Relaxed structures from a DFT study of the reaction Si2H6 → SiH3* + SiH3* (dissociative adsorption) on bare Mo(110)

They can include metastable forms and reference structures, such as a clean host or a free molecule. Learned potentials proposed many of the starting structures, and made any amorphous part.

A slab (H6Mo64Si2), relaxed in r2SCAN+rVV10 with the first 32 atoms held:
72
Lattice="10.8912 0 0 -3.6304 10.2683 0 0 0 25" pbc="T T F"
Mo 0.908 1.284 6
Mo 3.63 1.284 6
Mo 6.353 1.284 6
Mo 9.076 1.284 6
Mo 0 3.851 6
Mo 2.723 3.851 6
Mo 5.446 3.851 6
Mo 8.168 3.851 6
Mo -0.908 6.418 6
Mo 1.815 6.418 6
Mo 4.538 6.418 6
Mo 7.261 6.418 6
Mo -1.815 8.985 6
Mo 0.908 8.985 6
Mo 3.63 8.985 6
Mo 6.353 8.985 6
Mo 0 0 8.223
Mo 2.723 0 8.223
Mo 5.446 0 8.223
Mo 8.168 0 8.223
Mo -0.908 2.567 8.223
Mo 1.815 2.567 8.223
Mo 4.538 2.567 8.223
Mo 7.261 2.567 8.223
Mo -1.815 5.134 8.223
Mo 0.908 5.134 8.223
Mo 3.63 5.134 8.223
Mo 6.353 5.134 8.223
Mo -2.723 7.701 8.223
Mo 0 7.701 8.223
Mo 2.723 7.701 8.223
Mo 5.446 7.701 8.223
Mo 3.629 1.25 10.443
Mo 6.338 1.295 10.434
Mo 8.174 3.876 10.436
Mo 7.28 6.436 10.436
Mo 0.897 8.962 10.428
Mo 0.904 1.288 10.453
Mo 9.068 1.283 10.469
Mo 2.725 3.829 10.452
Mo 5.438 3.849 10.453
Mo -0.002 3.85 10.457
Mo -0.903 6.417 10.458
Mo 1.826 6.411 10.463
Mo 4.548 6.416 10.456
Mo -1.823 8.99 10.468
Mo 3.622 8.988 10.457
Mo 6.347 8.986 10.455
Mo -0.001 0.004 12.601
Mo 2.706 0.027 12.583
Mo 7.31 2.547 12.646
Mo -0.901 2.563 12.601
Mo 1.804 2.572 12.597
Mo -1.793 5.129 12.596
Mo 0.876 5.144 12.603
Mo 6.394 5.145 12.618
Mo -2.713 7.708 12.574
Mo -0.002 7.708 12.573
Mo 2.722 7.708 12.608
Mo 5.436 7.719 12.574
Mo 1.818 10.248 12.623
Mo 4.584 10.243 12.597
Mo 4.499 2.591 12.683
Mo 3.554 5.203 12.682
H 2.235 10.03 14.393
Si 5.919 1.506 14.514
H 7.481 2.231 14.456
Si 4.936 4.223 14.538
H 6.337 5.149 14.466
H 3.691 5.399 14.512
H 5.941 1.465 15.997
H 4.987 4.13 16.021

A slab (H6Mo64Si2), relaxed in r2SCAN+rVV10 with the first 32 atoms held:
72
Lattice="10.8912 0 0 -3.6304 10.2683 0 0 0 25" pbc="T T F"
Mo 0.908 1.284 6
Mo 3.63 1.284 6
Mo 6.353 1.284 6
Mo 9.076 1.284 6
Mo 0 3.851 6
Mo 2.723 3.851 6
Mo 5.446 3.851 6
Mo 8.168 3.851 6
Mo -0.908 6.418 6
Mo 1.815 6.418 6
Mo 4.538 6.418 6
Mo 7.261 6.418 6
Mo -1.815 8.985 6
Mo 0.908 8.985 6
Mo 3.63 8.985 6
Mo 6.353 8.985 6
Mo 0 0 8.223
Mo 2.723 0 8.223
Mo 5.446 0 8.223
Mo 8.168 0 8.223
Mo -0.908 2.567 8.223
Mo 1.815 2.567 8.223
Mo 4.538 2.567 8.223
Mo 7.261 2.567 8.223
Mo -1.815 5.134 8.223
Mo 0.908 5.134 8.223
Mo 3.63 5.134 8.223
Mo 6.353 5.134 8.223
Mo -2.723 7.701 8.223
Mo 0 7.701 8.223
Mo 2.723 7.701 8.223
Mo 5.446 7.701 8.223
Mo 3.604 1.279 10.415
Mo 5.472 3.855 10.415
Mo 7.271 6.446 10.442
Mo -1.825 8.956 10.442
Mo 0.912 1.272 10.458
Mo 6.341 1.276 10.457
Mo 9.068 1.293 10.456
Mo 0.008 3.841 10.456
Mo 2.736 3.858 10.457
Mo 8.164 3.862 10.458
Mo -0.901 6.41 10.459
Mo 1.811 6.418 10.451
Mo 4.54 6.415 10.469
Mo 0.906 8.987 10.468
Mo 3.635 8.984 10.451
Mo 6.347 8.993 10.459
Mo 10.881 0.013 12.576
Mo -0.907 2.567 12.62
Mo 4.538 2.567 12.604
Mo -1.805 5.121 12.577
Mo 0.906 5.159 12.613
Mo 3.594 5.156 12.601
Mo 6.341 5.159 12.62
Mo -2.723 7.701 12.564
Mo 0.024 7.685 12.601
Mo 2.723 7.701 12.603
Mo 5.422 7.717 12.601
Mo -0.896 10.243 12.62
Mo 1.852 10.246 12.601
Mo 4.54 10.243 12.613
Mo 7.343 2.51 12.68
Mo 1.733 2.624 12.68
H 2.632 0.06 14.461
Si 3.265 1.625 14.49
H 1.767 2.458 14.519
H 7.31 2.676 14.519
Si 5.811 3.509 14.49
H 6.443 5.074 14.461
H 3.438 1.619 15.965
H 5.637 3.515 15.965
